Relaxed structures from a DFT study of an adlayer of hfac on Ir(211)

They can include metastable forms and reference structures, such as a clean host or a free molecule. Learned potentials proposed many of the starting structures, and made any amorphous part.

A slab (C20F24H4Ir120O8), relaxed in rev-vdW-DF2 with the first 60 atoms held:
176
Lattice="13.643 0 0 -2.7286 13.3674 0 0 0 30" pbc="T T F"
Ir 6.822 0 6
Ir -0.273 1.337 6
Ir 6.276 2.674 6
Ir -0.819 4.01 6
Ir 5.73 5.347 6
Ir -1.364 6.684 6
Ir 5.184 8.02 6
Ir -1.91 9.357 6
Ir 4.639 10.694 6
Ir -2.456 12.031 6
Ir 2.183 0.446 6.788
Ir 8.732 1.782 6.788
Ir 1.637 3.119 6.788
Ir 8.186 4.456 6.788
Ir 1.091 5.792 6.788
Ir 7.64 7.129 6.788
Ir 0.546 8.466 6.788
Ir 7.094 9.803 6.788
Ir 0 11.139 6.788
Ir 6.549 12.476 6.788
Ir 11.187 0.891 7.575
Ir 4.093 2.228 7.575
Ir 10.642 3.565 7.575
Ir 3.547 4.901 7.575
Ir 10.096 6.238 7.575
Ir 3.002 7.575 7.575
Ir 9.55 8.912 7.575
Ir 2.456 10.248 7.575
Ir 9.004 11.585 7.575
Ir 1.91 12.922 7.575
Ir 0 0 8.363
Ir 6.549 1.337 8.363
Ir -0.546 2.674 8.363
Ir 6.003 4.01 8.363
Ir -1.091 5.347 8.363
Ir 5.457 6.684 8.363
Ir -1.637 8.02 8.363
Ir 4.912 9.357 8.363
Ir -2.183 10.694 8.363
Ir 4.366 12.031 8.363
Ir 9.004 0.446 9.151
Ir 1.91 1.782 9.151
Ir 8.459 3.119 9.151
Ir 1.364 4.456 9.151
Ir 7.913 5.792 9.151
Ir 0.819 7.129 9.151
Ir 7.367 8.466 9.151
Ir 0.273 9.803 9.151
Ir 6.822 11.139 9.151
Ir -0.273 12.476 9.151
Ir 4.366 0.891 9.938
Ir 10.914 2.228 9.938
Ir 3.82 3.565 9.938
Ir 10.369 4.901 9.938
Ir 3.274 6.238 9.938
Ir 9.823 7.575 9.938
Ir 2.729 8.912 9.938
Ir 9.277 10.248 9.938
Ir 2.183 11.585 9.938
Ir 8.732 12.922 9.938
Ir 6.791 0.001 10.723
Ir 13.346 1.33 10.717
Ir 6.25 2.663 10.718
Ir 12.792 4.003 10.715
Ir 5.696 5.343 10.716
Ir 12.251 6.675 10.716
Ir 5.161 8.012 10.715
Ir 11.711 9.348 10.709
Ir 4.613 10.69 10.71
Ir 11.153 12.026 10.714
Ir 0.531 8.456 11.445
Ir 7.075 9.797 11.444
Ir 2.16 0.417 11.487
Ir 8.718 1.786 11.455
Ir 1.61 3.108 11.459
Ir 8.147 4.448 11.462
Ir 1.065 5.788 11.451
Ir 7.617 7.118 11.453
Ir -0.04 11.143 11.485
Ir 6.514 12.472 11.467
Ir 11.192 0.907 12.291
Ir 4.095 2.233 12.276
Ir 10.636 3.572 12.337
Ir 3.553 4.919 12.319
Ir 10.102 6.234 12.302
Ir 3.013 7.575 12.296
Ir 9.553 8.912 12.263
Ir 2.462 10.25 12.263
Ir 9.018 11.584 12.318
Ir 1.921 12.918 12.33
Ir 13.64 0.001 13.114
Ir 6.56 1.34 13.149
Ir -0.549 2.687 13.113
Ir 5.989 4.005 13.12
Ir -1.081 5.342 13.123
Ir 5.476 6.696 13.141
Ir -1.619 8.018 13.121
Ir 4.928 9.371 13.107
Ir 11.452 10.682 13.094
Ir 4.373 12.031 13.11
Ir 1.849 1.812 13.749
Ir 8.962 0.441 13.765
Ir 8.419 3.119 13.783
Ir 1.356 4.453 13.774
Ir 7.867 5.767 13.767
Ir 0.773 7.109 13.76
Ir 7.321 8.468 13.754
Ir 0.245 9.774 13.754
Ir 6.841 11.136 13.774
Ir -0.276 12.425 13.851
Ir 3.212 6.239 14.547
Ir 4.251 0.9 14.584
Ir 10.85 2.218 14.622
Ir 3.764 3.562 14.557
Ir 10.297 4.898 14.554
Ir 9.75 7.569 14.554
Ir 2.678 8.889 14.563
Ir 9.193 10.21 14.566
Ir 2.172 11.527 14.561
Ir 8.68 12.908 14.552
O -0.695 12.215 15.956
H 2.115 1.542 16.124
C 3.043 0.945 16.32
C 10.225 8.483 16.404
C 3.196 9.786 16.414
O 9.805 9.77 16.423
O 2.759 11.068 16.426
O 4.006 3.144 16.488
F 5.44 10.596 16.547
O 8.528 13.3 16.494
C 10.757 1.183 16.57
O 0.111 1.329 16.59
C 4.167 1.803 16.618
C 11.585 2.371 16.645
O 10.07 5.154 16.604
O 3.021 6.427 16.602
C 9.199 7.412 16.596
C 2.194 8.704 16.617
F -1.186 9.294 16.633
F -0.241 4.658 16.749
F 8.522 0.374 16.787
C 13.035 2.284 16.836
F 12.161 7.134 16.827
F 5.142 8.446 16.85
C -0.21 13.025 16.771
H 8.236 7.832 16.917
H 1.228 9.103 16.958
C 4.591 9.674 17.038
H 11.116 3.235 17.123
C 11.599 8.341 17.062
C 9.479 6.108 17.172
C 2.508 7.401 17.199
C 9.431 1.218 17.33
F 6.395 2.077 17.315
F 8.91 2.463 17.361
C 0.011 3.554 17.5
C 5.241 1.474 17.639
F 1.338 3.44 17.644
F 5.448 0.144 17.736
C -0.408 12.655 18.258
F 7.651 5.28 18.408
F 11.483 8.48 18.405
F 4.506 9.875 18.375
F -1.631 12.141 18.454
F 9.63 0.824 18.61
C 8.903 5.78 18.562
F 0.509 11.727 18.614
F -0.539 3.753 18.721
F 0.761 6.802 18.67
C 2.078 7.134 18.657
F 4.873 1.928 18.862
F 2.471 0.369 19.042
F 9.653 4.869 19.2
F 2.776 6.134 19.204
F 8.819 6.887 19.326
F 2.23 8.242 19.41

A slab (C25F30H5Ir120O10), relaxed in rev-vdW-DF2 with the first 60 atoms held:
190
Lattice="13.643 0 0 -2.7286 13.3674 0 0 0 30" pbc="T T F"
Ir 6.822 0 6
Ir -0.273 1.337 6
Ir 6.276 2.674 6
Ir -0.819 4.01 6
Ir 5.73 5.347 6
Ir -1.364 6.684 6
Ir 5.184 8.02 6
Ir -1.91 9.357 6
Ir 4.639 10.694 6
Ir -2.456 12.031 6
Ir 2.183 0.446 6.788
Ir 8.732 1.782 6.788
Ir 1.637 3.119 6.788
Ir 8.186 4.456 6.788
Ir 1.091 5.792 6.788
Ir 7.64 7.129 6.788
Ir 0.546 8.466 6.788
Ir 7.094 9.803 6.788
Ir 0 11.139 6.788
Ir 6.549 12.476 6.788
Ir 11.187 0.891 7.575
Ir 4.093 2.228 7.575
Ir 10.642 3.565 7.575
Ir 3.547 4.901 7.575
Ir 10.096 6.238 7.575
Ir 3.002 7.575 7.575
Ir 9.55 8.912 7.575
Ir 2.456 10.248 7.575
Ir 9.004 11.585 7.575
Ir 1.91 12.922 7.575
Ir 0 0 8.363
Ir 6.549 1.337 8.363
Ir -0.546 2.674 8.363
Ir 6.003 4.01 8.363
Ir -1.091 5.347 8.363
Ir 5.457 6.684 8.363
Ir -1.637 8.02 8.363
Ir 4.912 9.357 8.363
Ir -2.183 10.694 8.363
Ir 4.366 12.031 8.363
Ir 9.004 0.446 9.151
Ir 1.91 1.782 9.151
Ir 8.459 3.119 9.151
Ir 1.364 4.456 9.151
Ir 7.913 5.792 9.151
Ir 0.819 7.129 9.151
Ir 7.367 8.466 9.151
Ir 0.273 9.803 9.151
Ir 6.822 11.139 9.151
Ir -0.273 12.476 9.151
Ir 4.366 0.891 9.938
Ir 10.914 2.228 9.938
Ir 3.82 3.565 9.938
Ir 10.369 4.901 9.938
Ir 3.274 6.238 9.938
Ir 9.823 7.575 9.938
Ir 2.729 8.912 9.938
Ir 9.277 10.248 9.938
Ir 2.183 11.585 9.938
Ir 8.732 12.922 9.938
Ir 13.339 1.335 10.712
Ir 6.248 2.665 10.712
Ir 12.805 4.007 10.707
Ir 5.703 5.34 10.723
Ir 12.25 6.676 10.704
Ir 5.156 8.009 10.724
Ir 11.705 9.349 10.702
Ir 4.613 10.691 10.715
Ir 11.155 12.029 10.701
Ir 4.076 13.361 10.721
Ir 7.617 7.122 11.444
Ir 0.523 8.452 11.441
Ir 7.059 9.808 11.448
Ir -0.027 11.127 11.442
Ir 2.157 0.437 11.455
Ir 8.705 1.793 11.499
Ir 1.613 3.117 11.484
Ir 8.152 4.437 11.488
Ir 1.065 5.772 11.476
Ir 6.526 12.506 11.501
Ir 11.175 0.885 12.344
Ir 4.127 2.197 12.335
Ir 10.651 3.596 12.279
Ir 3.547 4.885 12.286
Ir 10.086 6.257 12.294
Ir 3.011 7.553 12.328
Ir 9.547 8.919 12.254
Ir 2.467 10.216 12.288
Ir 9.007 11.603 12.296
Ir 1.929 12.901 12.276
Ir 0.016 0.009 13.066
Ir 6.556 1.34 13.08
Ir -0.532 2.666 13.084
Ir 6.015 4.003 13.114
Ir -1.093 5.355 13.107
Ir 5.473 6.686 13.139
Ir 11.981 8.025 13.097
Ir 4.901 9.346 13.125
Ir -2.177 10.71 13.1
Ir 4.376 12.007 13.116
Ir 0.745 7.141 13.745
Ir 7.31 8.479 13.747
Ir 0.197 9.764 13.732
Ir 1.968 1.749 13.789
Ir 1.325 4.428 13.833
Ir 7.874 5.791 13.757
Ir 6.829 11.127 13.763
Ir -0.314 12.472 13.756
Ir 8.957 0.455 13.865
Ir 8.49 3.169 13.898
Ir 2.586 8.864 14.545
Ir 9.212 10.217 14.497
Ir 2.088 11.498 14.531
Ir 4.355 0.789 14.608
Ir 10.964 2.175 14.554
Ir 3.784 3.527 14.552
Ir 10.349 5.066 14.561
Ir 3.188 6.215 14.601
Ir 9.722 7.588 14.607
Ir 8.696 12.874 14.674
O 8.006 0.767 15.844
O 13.037 0.181 15.904
O 0.795 4.369 15.927
O 11.075 3.754 15.976
C 8.686 3.044 16.057
O 5.226 0.101 16.385
C 7.931 1.853 16.434
C 10.161 2.801 16.361
C 10.14 8.632 16.431
O 9.846 9.959 16.355
C 2.686 12.137 16.423
O 3.982 4.05 16.457
C 3.823 5.39 16.479
O 1.969 8.925 16.535
C 1.452 11.279 16.55
O 7.879 12.172 16.474
H 8.309 3.943 16.558
C 2.472 5.98 16.587
C 9.005 7.723 16.623
F -1.235 9.286 16.581
H 8.06 8.268 16.734
C 1.335 5.087 16.786
F 6.168 5.723 16.757
H 0.581 11.859 16.861
F 1.309 1.533 16.994
F 4.05 10.252 17.042
F 5.084 12.118 17.014
F 11.966 7.198 17.075
C 11.482 8.454 17.128
C 1.499 9.942 17.103
C 10.506 13.239 17.123
O 9.673 5.514 17.248
C 4.951 6.08 17.248
H 2.427 6.891 17.192
F 4.861 7.425 17.203
C 3.893 11.586 17.248
F 5.837 2.509 17.353
C 9.099 6.555 17.506
C 8.502 11.944 17.562
C 0.847 0.52 17.742
C 7.033 2.011 17.704
C 10.568 2.294 17.749
F 11.896 2.057 17.803
F -0.893 12.957 17.847
F 6.95 10.173 17.917
C 9.749 12.42 17.952
F 9.916 1.145 18.07
F -0.545 4.731 18.225
C 0.782 4.904 18.224
F 6.877 0.88 18.39
F 11.354 8.8 18.433
F 7.607 2.91 18.54
F 4.917 5.705 18.548
C 1.023 9.681 18.55
C 7.706 11.081 18.563
F 3.608 11.751 18.566
F 10.295 3.193 18.711
F 0.421 8.485 18.658
F 1.369 3.806 18.753
C 8.45 6.688 18.924
F 7.362 7.488 18.91
F 0.604 0.976 18.985
F 1.086 5.953 19.009
F 0.177 10.636 18.978
H 10.116 12.19 18.95
F 6.893 11.85 19.318
F 8.094 5.492 19.405
F 2.096 9.663 19.373
F 8.538 10.415 19.395
F 9.362 7.236 19.761

A slab (C25F30H5Ir120O10), relaxed in rev-vdW-DF2 with the first 60 atoms held:
190
Lattice="13.643 0 0 -2.7286 13.3674 0 0 0 30" pbc="T T F"
Ir 6.822 0 6
Ir -0.273 1.337 6
Ir 6.276 2.674 6
Ir -0.819 4.01 6
Ir 5.73 5.347 6
Ir -1.364 6.684 6
Ir 5.184 8.02 6
Ir -1.91 9.357 6
Ir 4.639 10.694 6
Ir -2.456 12.031 6
Ir 2.183 0.446 6.788
Ir 8.732 1.782 6.788
Ir 1.637 3.119 6.788
Ir 8.186 4.456 6.788
Ir 1.091 5.792 6.788
Ir 7.64 7.129 6.788
Ir 0.546 8.466 6.788
Ir 7.094 9.803 6.788
Ir 0 11.139 6.788
Ir 6.549 12.476 6.788
Ir 11.187 0.891 7.575
Ir 4.093 2.228 7.575
Ir 10.642 3.565 7.575
Ir 3.547 4.901 7.575
Ir 10.096 6.238 7.575
Ir 3.002 7.575 7.575
Ir 9.55 8.912 7.575
Ir 2.456 10.248 7.575
Ir 9.004 11.585 7.575
Ir 1.91 12.922 7.575
Ir 0 0 8.363
Ir 6.549 1.337 8.363
Ir -0.546 2.674 8.363
Ir 6.003 4.01 8.363
Ir -1.091 5.347 8.363
Ir 5.457 6.684 8.363
Ir -1.637 8.02 8.363
Ir 4.912 9.357 8.363
Ir -2.183 10.694 8.363
Ir 4.366 12.031 8.363
Ir 9.004 0.446 9.151
Ir 1.91 1.782 9.151
Ir 8.459 3.119 9.151
Ir 1.364 4.456 9.151
Ir 7.913 5.792 9.151
Ir 0.819 7.129 9.151
Ir 7.367 8.466 9.151
Ir 0.273 9.803 9.151
Ir 6.822 11.139 9.151
Ir -0.273 12.476 9.151
Ir 4.366 0.891 9.938
Ir 10.914 2.228 9.938
Ir 3.82 3.565 9.938
Ir 10.369 4.901 9.938
Ir 3.274 6.238 9.938
Ir 9.823 7.575 9.938
Ir 2.729 8.912 9.938
Ir 9.277 10.248 9.938
Ir 2.183 11.585 9.938
Ir 8.732 12.922 9.938
Ir 13.334 1.332 10.714
Ir 6.248 2.665 10.714
Ir 12.795 4.006 10.713
Ir 5.703 5.338 10.703
Ir 12.246 6.68 10.719
Ir 5.153 8.013 10.699
Ir 11.715 9.351 10.719
Ir 4.61 10.689 10.707
Ir 11.162 12.017 10.714
Ir 4.06 13.366 10.712
Ir 8.17 4.45 11.447
Ir 6.521 12.469 11.444
Ir 2.148 0.438 11.463
Ir 8.713 1.777 11.45
Ir 1.611 3.106 11.458
Ir 1.054 5.801 11.489
Ir 7.602 7.119 11.453
Ir 0.519 8.447 11.498
Ir 7.06 9.799 11.456
Ir -0.016 11.141 11.458
Ir 11.209 0.886 12.33
Ir 4.098 2.226 12.303
Ir 10.652 3.571 12.322
Ir 3.542 4.902 12.256
Ir 10.101 6.258 12.327
Ir 2.998 7.568 12.313
Ir 9.562 8.909 12.296
Ir 2.452 10.265 12.275
Ir 9.005 11.576 12.271
Ir 1.907 12.933 12.33
Ir 6.578 1.351 13.135
Ir -0.536 2.677 13.095
Ir 6.009 4.012 13.093
Ir -1.087 5.344 13.108
Ir 5.452 6.674 13.099
Ir -1.627 8.027 13.124
Ir 4.908 9.353 13.102
Ir -2.163 10.697 13.137
Ir 4.361 12.052 13.076
Ir 10.912 13.356 13.114
Ir 8.437 3.126 13.746
Ir 7.302 8.437 13.743
Ir 9.005 0.431 13.752
Ir 1.873 1.758 13.774
Ir 1.341 4.432 13.762
Ir 7.873 5.783 13.761
Ir 0.248 9.821 13.774
Ir 6.743 11.138 13.761
Ir -0.291 12.47 13.787
Ir 0.841 7.137 13.877
Ir 9.728 7.572 14.541
Ir 2.751 8.941 14.533
Ir 4.316 0.888 14.556
Ir 3.783 3.553 14.569
Ir 10.272 4.905 14.566
Ir 3.267 6.196 14.551
Ir 9.162 10.218 14.555
Ir 2.206 11.603 14.631
Ir 8.633 12.845 14.563
Ir 10.837 2.21 14.657
H 12.314 6.038 15.549
O 12.417 2.178 16.048
O 0.789 7.116 16.01
O 5.566 11.213 16.152
O 9.579 2.083 16.335
C 4.351 4.529 16.386
O 3.879 5.796 16.414
F 6.562 5.447 16.465
O 2.814 9.386 16.46
C 9.475 11.057 16.467
C 3.199 11.802 16.496
O 9.072 12.355 16.471
O 4.294 1.16 16.618
F 6.369 3.271 16.645
C 3.411 3.407 16.64
O 10.395 4.968 16.623
C -1.186 6.061 16.639
O 9.289 7.713 16.564
C 8.444 9.992 16.553
C 2.307 10.644 16.57
F -1.895 11.676 16.628
H 7.452 10.405 16.775
C 4.61 11.493 16.849
C 5.779 4.454 16.936
C 0.047 6.647 16.933
H 2.445 3.758 17.03
F 0.946 1.139 17.072
C 8.631 8.65 17.081
F 11.231 9.604 17.143
H 2.831 12.669 17.06
C 3.857 2.151 17.248
F 0.176 9.803 17.178
C 10.808 10.888 17.179
C 12.326 1.854 17.277
C 11.365 5.494 17.289
C 9.909 1.839 17.539
C 1.13 10.691 17.534
F 0.578 11.919 17.602
F 7.727 0.972 17.809
C 0.061 1.671 17.94
F 6.489 8.218 17.939
C 11.188 1.687 18.064
F 0.545 2.881 18.325
F 5.751 4.577 18.285
C 0.735 6.734 18.32
F 1.855 7.456 18.267
C 7.793 8.268 18.318
C 4.84 11.368 18.405
C 8.68 1.687 18.457
F 10.688 11.239 18.484
F 1.076 5.482 18.726
F 6.122 11.65 18.709
C 3.823 1.972 18.782
F 8.155 2.884 18.768
C 11.123 5.472 18.811
F 8.134 7.077 18.816
F 4.588 10.092 18.761
F 1.54 10.363 18.783
F -0.002 0.885 19.026
F 3.005 0.96 19.135
H 11.304 1.409 19.108
F 10.016 4.78 19.119
F 4.037 12.168 19.129
F 5.064 1.679 19.228
F -0.076 7.279 19.247
F 10.971 6.729 19.28
F 7.914 9.201 19.286
F 3.399 3.094 19.391
F 12.16 4.893 19.459
F 8.984 1.051 19.604

A slab (C25F30H5Ir120O10), relaxed in rev-vdW-DF2 with the first 60 atoms held:
190
Lattice="13.643 0 0 -2.7286 13.3674 0 0 0 30" pbc="T T F"
Ir 6.822 0 6
Ir -0.273 1.337 6
Ir 6.276 2.674 6
Ir -0.819 4.01 6
Ir 5.73 5.347 6
Ir -1.364 6.684 6
Ir 5.184 8.02 6
Ir -1.91 9.357 6
Ir 4.639 10.694 6
Ir -2.456 12.031 6
Ir 2.183 0.446 6.788
Ir 8.732 1.782 6.788
Ir 1.637 3.119 6.788
Ir 8.186 4.456 6.788
Ir 1.091 5.792 6.788
Ir 7.64 7.129 6.788
Ir 0.546 8.466 6.788
Ir 7.094 9.803 6.788
Ir 0 11.139 6.788
Ir 6.549 12.476 6.788
Ir 11.187 0.891 7.575
Ir 4.093 2.228 7.575
Ir 10.642 3.565 7.575
Ir 3.547 4.901 7.575
Ir 10.096 6.238 7.575
Ir 3.002 7.575 7.575
Ir 9.55 8.912 7.575
Ir 2.456 10.248 7.575
Ir 9.004 11.585 7.575
Ir 1.91 12.922 7.575
Ir 0 0 8.363
Ir 6.549 1.337 8.363
Ir -0.546 2.674 8.363
Ir 6.003 4.01 8.363
Ir -1.091 5.347 8.363
Ir 5.457 6.684 8.363
Ir -1.637 8.02 8.363
Ir 4.912 9.357 8.363
Ir -2.183 10.694 8.363
Ir 4.366 12.031 8.363
Ir 9.004 0.446 9.151
Ir 1.91 1.782 9.151
Ir 8.459 3.119 9.151
Ir 1.364 4.456 9.151
Ir 7.913 5.792 9.151
Ir 0.819 7.129 9.151
Ir 7.367 8.466 9.151
Ir 0.273 9.803 9.151
Ir 6.822 11.139 9.151
Ir -0.273 12.476 9.151
Ir 4.366 0.891 9.938
Ir 10.914 2.228 9.938
Ir 3.82 3.565 9.938
Ir 10.369 4.901 9.938
Ir 3.274 6.238 9.938
Ir 9.823 7.575 9.938
Ir 2.729 8.912 9.938
Ir 9.277 10.248 9.938
Ir 2.183 11.585 9.938
Ir 8.732 12.922 9.938
Ir 6.793 -0.001 10.715
Ir 13.341 1.338 10.712
Ir 6.247 2.67 10.714
Ir 12.794 4.005 10.711
Ir 5.698 5.341 10.704
Ir 12.245 6.677 10.715
Ir 5.15 8.022 10.709
Ir 11.714 9.348 10.707
Ir 4.616 10.691 10.707
Ir 11.164 12.022 10.71
Ir 8.165 4.448 11.445
Ir 7.596 7.124 11.447
Ir 7.074 9.815 11.445
Ir 2.155 0.439 11.458
Ir 8.707 1.762 11.482
Ir 1.623 3.108 11.453
Ir 1.05 5.798 11.49
Ir 0.521 8.44 11.493
Ir -0.016 11.133 11.451
Ir 6.525 12.493 11.485
Ir 11.209 0.873 12.317
Ir 4.099 2.219 12.331
Ir 10.644 3.569 12.312
Ir 3.539 4.912 12.265
Ir 10.092 6.259 12.313
Ir 2.997 7.586 12.331
Ir 9.563 8.899 12.276
Ir 2.461 10.236 12.285
Ir 9.011 11.614 12.304
Ir 1.912 12.939 12.302
Ir 0.009 0.006 13.105
Ir 6.543 1.36 13.1
Ir -0.519 2.675 13.084
Ir 5.989 4.029 13.105
Ir 12.544 5.334 13.1
Ir 5.444 6.686 13.102
Ir -1.637 8.017 13.116
Ir 4.927 9.377 13.134
Ir -2.16 10.696 13.102
Ir 4.371 12.042 13.077
Ir 8.412 3.152 13.744
Ir 7.3 8.455 13.739
Ir 9.007 0.456 13.819
Ir 1.904 1.746 13.776
Ir 1.334 4.432 13.756
Ir 7.858 5.801 13.755
Ir 0.229 9.794 13.761
Ir 6.775 11.14 13.752
Ir -0.308 12.475 13.766
Ir 0.814 7.115 13.89
Ir 10.238 4.905 14.548
Ir 9.708 7.578 14.529
Ir 9.204 10.21 14.495
Ir 2.159 11.553 14.529
Ir 4.368 0.878 14.649
Ir 10.814 2.313 14.625
Ir 3.75 3.565 14.594
Ir 3.272 6.213 14.554
Ir 2.679 8.937 14.551
Ir 8.777 12.908 14.702
H 12.144 6.181 15.536
O 8.648 0.787 15.791
O 0.779 6.912 16.043
O 5.685 0.227 16.167
O 12.299 2.344 16.172
O 10.018 12.143 16.223
C 9.742 1.425 16.265
C 10.034 10.813 16.29
F 5.37 11.59 16.318
C 3.009 12.273 16.323
O 3.879 5.845 16.41
C 4.206 4.534 16.47
F 6.531 5.056 16.537
O 9.185 7.742 16.548
C 10.917 0.499 16.588
C 3.158 3.515 16.616
O 10.205 5.141 16.584
C 12.317 6.09 16.619
O 2.277 9.145 16.592
C 8.734 10.118 16.596
C 1.743 11.502 16.598
F 11.636 9.049 16.695
F -1.275 11.103 16.689
O 3.45 1.135 16.774
H 2.165 3.937 16.832
C 12.092 1.296 16.852
C -0.021 6.444 16.923
F 5.91 3.006 17.046
C 8.6 8.76 17.024
C 11.308 10.321 16.995
H 7.95 10.788 16.961
H 0.933 12.126 16.985
C 5.567 4.313 17.114
C 4.29 11.828 17.098
F 8.466 3.238 17.168
C 1.82 10.169 17.156
C 3.326 2.227 17.324
C 11.18 5.61 17.267
H 7.958 13.06 17.298
F 0.687 0.756 17.379
F 6.305 8.454 17.438
C 9.33 2.272 17.49
F 4.103 10.687 17.812
C 13.133 1.029 17.948
F 4.606 12.781 17.983
F 10.412 2.835 18.098
C 7.509 8.468 18.075
C 0.668 6.135 18.275
F 1.941 6.542 18.288
F 11.123 10.394 18.336
F 8.75 1.489 18.429
F 5.522 4.662 18.422
F 0.663 4.78 18.444
F 0.126 9.28 18.556
C 1.304 9.947 18.595
F -0.363 2.136 18.705
F 7.685 7.29 18.673
F 12.788 0.011 18.752
C 10.866 5.707 18.777
C 3.315 2.189 18.886
F 9.609 5.331 19.039
F 7.463 9.437 19.017
F 11.006 6.992 19.186
F 1.094 11.125 19.22
F 2.547 1.188 19.346
F 4.577 1.976 19.311
F 0.039 6.683 19.325
F 2.173 9.23 19.319
F 2.874 3.348 19.402
F 11.695 4.931 19.506

A slab (C25F30H5Ir120O10), relaxed in rev-vdW-DF2 with the first 60 atoms held:
190
Lattice="13.643 0 0 -2.7286 13.3674 0 0 0 30" pbc="T T F"
Ir 6.822 0 6
Ir -0.273 1.337 6
Ir 6.276 2.674 6
Ir -0.819 4.01 6
Ir 5.73 5.347 6
Ir -1.364 6.684 6
Ir 5.184 8.02 6
Ir -1.91 9.357 6
Ir 4.639 10.694 6
Ir -2.456 12.031 6
Ir 2.183 0.446 6.788
Ir 8.732 1.782 6.788
Ir 1.637 3.119 6.788
Ir 8.186 4.456 6.788
Ir 1.091 5.792 6.788
Ir 7.64 7.129 6.788
Ir 0.546 8.466 6.788
Ir 7.094 9.803 6.788
Ir 0 11.139 6.788
Ir 6.549 12.476 6.788
Ir 11.187 0.891 7.575
Ir 4.093 2.228 7.575
Ir 10.642 3.565 7.575
Ir 3.547 4.901 7.575
Ir 10.096 6.238 7.575
Ir 3.002 7.575 7.575
Ir 9.55 8.912 7.575
Ir 2.456 10.248 7.575
Ir 9.004 11.585 7.575
Ir 1.91 12.922 7.575
Ir 0 0 8.363
Ir 6.549 1.337 8.363
Ir -0.546 2.674 8.363
Ir 6.003 4.01 8.363
Ir -1.091 5.347 8.363
Ir 5.457 6.684 8.363
Ir -1.637 8.02 8.363
Ir 4.912 9.357 8.363
Ir -2.183 10.694 8.363
Ir 4.366 12.031 8.363
Ir 9.004 0.446 9.151
Ir 1.91 1.782 9.151
Ir 8.459 3.119 9.151
Ir 1.364 4.456 9.151
Ir 7.913 5.792 9.151
Ir 0.819 7.129 9.151
Ir 7.367 8.466 9.151
Ir 0.273 9.803 9.151
Ir 6.822 11.139 9.151
Ir -0.273 12.476 9.151
Ir 4.366 0.891 9.938
Ir 10.914 2.228 9.938
Ir 3.82 3.565 9.938
Ir 10.369 4.901 9.938
Ir 3.274 6.238 9.938
Ir 9.823 7.575 9.938
Ir 2.729 8.912 9.938
Ir 9.277 10.248 9.938
Ir 2.183 11.585 9.938
Ir 8.732 12.922 9.938
Ir 13.335 1.335 10.716
Ir 6.248 2.663 10.713
Ir 12.803 4.008 10.708
Ir 5.702 5.34 10.724
Ir 12.251 6.676 10.705
Ir 5.156 8.008 10.723
Ir 11.704 9.349 10.702
Ir 4.611 10.686 10.715
Ir 11.155 12.028 10.701
Ir 4.074 13.361 10.72
Ir 7.618 7.118 11.447
Ir 0.522 8.454 11.444
Ir 7.061 9.8 11.447
Ir -0.027 11.128 11.443
Ir 2.155 0.441 11.454
Ir 8.706 1.79 11.498
Ir 1.61 3.119 11.483
Ir 8.151 4.436 11.488
Ir 1.064 5.774 11.478
Ir 6.532 12.491 11.47
Ir 11.188 0.889 12.348
Ir 4.126 2.213 12.329
Ir 10.644 3.588 12.274
Ir 3.545 4.891 12.284
Ir 10.087 6.252 12.301
Ir 3.008 7.569 12.332
Ir 9.548 8.911 12.261
Ir 2.468 10.225 12.294
Ir 9.011 11.593 12.298
Ir 1.926 12.91 12.268
Ir 0.017 0.01 13.068
Ir 6.566 1.333 13.099
Ir -0.543 2.665 13.091
Ir 6.016 3.998 13.111
Ir -1.092 5.354 13.107
Ir 5.474 6.686 13.136
Ir 11.983 8.025 13.095
Ir 4.908 9.348 13.126
Ir -2.174 10.71 13.098
Ir 4.38 12.014 13.11
Ir 0.204 9.767 13.737
Ir 8.973 0.426 13.797
Ir 1.964 1.764 13.787
Ir 1.323 4.432 13.831
Ir 7.879 5.788 13.761
Ir 0.747 7.148 13.751
Ir 7.319 8.468 13.754
Ir 6.832 11.125 13.755
Ir -0.316 12.473 13.751
Ir 8.462 3.153 13.918
Ir 10.358 5.024 14.543
Ir 9.226 10.206 14.507
Ir 2.092 11.522 14.536
Ir 4.311 0.805 14.592
Ir 10.898 2.174 14.572
Ir 3.789 3.539 14.56
Ir 3.183 6.227 14.588
Ir 9.742 7.566 14.619
Ir 2.6 8.884 14.555
Ir 8.673 12.874 14.67
O 12.979 0.222 15.911
O 0.821 4.351 15.922
O 10.995 3.725 16.025
C 8.595 3.171 16.091
O 7.547 1.045 16.23
O 9.972 9.945 16.328
O 5.02 0.213 16.398
C 10.04 2.798 16.377
O 4.145 4.151 16.424
C 10.261 8.615 16.409
F 5.016 11.972 16.387
O 7.883 12.106 16.446
C 2.594 12.266 16.43
H 8.391 4.179 16.471
C 3.877 5.474 16.459
F -1.113 9.307 16.533
C 1.442 11.328 16.547
C 2.489 5.976 16.576
O 2.08 9.005 16.592
C 7.66 2.175 16.663
F 6.181 6.029 16.694
C 9.136 7.714 16.683
C 1.383 5.046 16.785
F 12.157 7.176 16.85
H 8.194 8.262 16.802
H 0.512 11.838 16.808
F 1.163 1.664 17.025
C 11.641 8.408 17.036
C 1.571 10.01 17.14
C 10.453 13.282 17.131
C 4.951 6.262 17.215
H 2.402 6.888 17.178
F 4.735 7.595 17.183
C 3.92 11.899 17.16
O 9.914 5.589 17.495
F 3.901 10.617 17.614
C 8.488 11.921 17.552
C 0.775 0.601 17.746
C 10.399 2.209 17.745
C 9.283 6.613 17.655
F -0.914 13.089 17.786
F 9.84 0.993 17.933
F 11.735 2.087 17.889
F 5.564 2.286 17.883
F 6.981 10.114 17.896
C 6.866 2.568 17.968
C 9.715 12.438 17.954
F 6.995 3.887 18.237
C 0.891 4.822 18.238
F 4.074 12.69 18.235
F -0.349 4.33 18.274
F 11.57 8.625 18.371
F 4.966 5.88 18.511
C 7.673 11.071 18.547
C 1.068 9.818 18.593
F 9.961 3.012 18.739
F 1.736 3.937 18.82
F 0.742 8.539 18.828
F -0.008 10.595 18.836
F 0.928 5.963 18.949
F 7.388 7.41 18.939
F 0.544 1 19.011
F 7.38 1.886 19.014
H 10.072 12.233 18.962
C 8.614 6.85 19.056
F 6.792 11.839 19.22
F 8.479 10.471 19.448
F 2.032 10.173 19.468
F 8.498 5.705 19.734
F 9.387 7.696 19.777
